Relaxed structures: AgMg(110) on HfC(110) (rock salt structure)

The metal film is strained to fit the substrate, and the learned potential PET-MAD placed it. DFT then relaxed the substrate's upper half and the film's two nearest planes, with the rest of the film rigid.

The strained film alone (12 Ag and 12 Mg atoms), relaxed in r2SCAN+rVV10:
24
Lattice="3.2741 4.6302 0 -6.5481 4.6302 0 0 0 27.0006" pbc="T T F"
Mg -1.467 2.109 14.052
Mg -1.799 5.732 14.075
Mg -4.949 6.21 14.43
Ag -3.267 8.492 14.476
Ag -3.733 3.585 14.552
Ag 0.495 4.267 14.62
Mg -1.722 3.881 16.712
Ag -0.132 6.235 16.699
Mg -0.747 0.707 16.751
Mg -2.842 6.923 16.794
Ag -4.566 4.652 16.924
Ag 0.968 2.944 16.952
Ag -1.222 2.296 19.138
Mg -3.95 3.068 19.138
Mg 0.415 4.612 19.138
Ag -2.313 5.383 19.138
Mg -5.041 6.155 19.138
Ag -3.404 8.47 19.138
Mg -0.676 0.753 21.462
Ag 0.961 3.068 21.462
Mg -1.767 3.84 21.462
Ag -4.496 4.612 21.462
Ag -0.13 6.155 21.462
Mg -2.859 6.927 21.462

The substrate's slab alone (15 C and 15 Hf atoms), relaxed in r2SCAN+rVV10:
30
Lattice="3.2741 4.6302 0 -6.5481 4.6302 0 0 0 27.0006" pbc="T T F"
C -3.274 2.315 5.5
C 0 2.315 5.5
C -3.274 6.945 5.5
Hf 0 0.001 5.58
Hf -3.274 4.631 5.58
Hf 0 4.631 5.58
C -4.911 4.631 7.022
C -1.637 4.631 7.022
C 1.637 4.631 7.022
Hf -1.637 2.316 7.056
Hf 1.637 2.316 7.056
Hf -1.637 6.946 7.056
Hf 0 0 8.716
C -3.274 2.315 8.716
C 0 2.315 8.716
Hf -3.274 4.63 8.716
Hf 0 4.63 8.716
C -3.274 6.945 8.716
Hf -1.637 2.316 10.376
Hf 1.637 2.316 10.376
C -4.911 4.631 10.41
C -1.637 4.631 10.41
C 1.637 4.631 10.41
Hf -1.637 6.946 10.376
Hf 0 0.001 11.851
C -3.274 2.315 11.931
C 0 2.315 11.931
Hf -3.274 4.631 11.851
Hf 0 4.631 11.851
C -3.274 6.945 11.931

The strained film alone (12 Ag and 12 Mg atoms), relaxed in r2SCAN+rVV10:
24
Lattice="3.2741 4.6302 0 -6.5481 4.6302 0 0 0 27.0006" pbc="T T F"
Mg -3.132 2.243 14.082
Mg 1.233 3.787 14.082
Mg -4.224 5.33 14.082
Ag -0.403 1.473 14.344
Ag -1.495 4.56 14.344
Ag -2.586 7.647 14.344
Ag -3.678 3.789 16.464
Ag 0.687 5.332 16.464
Ag -4.769 6.876 16.464
Mg -0.95 3.015 16.588
Mg -6.406 4.559 16.588
Mg -2.041 6.102 16.588
Ag -0.405 1.472 18.875
Mg -3.134 2.243 18.875
Mg 1.232 3.787 18.875
Ag -1.497 4.558 18.875
Mg -4.225 5.33 18.875
Ag -2.588 7.645 18.875
Mg -0.951 3.015 21.199
Ag -3.679 3.787 21.199
Mg -6.408 4.558 21.199
Ag 0.686 5.33 21.199
Mg -2.042 6.102 21.199
Ag -4.771 6.873 21.199
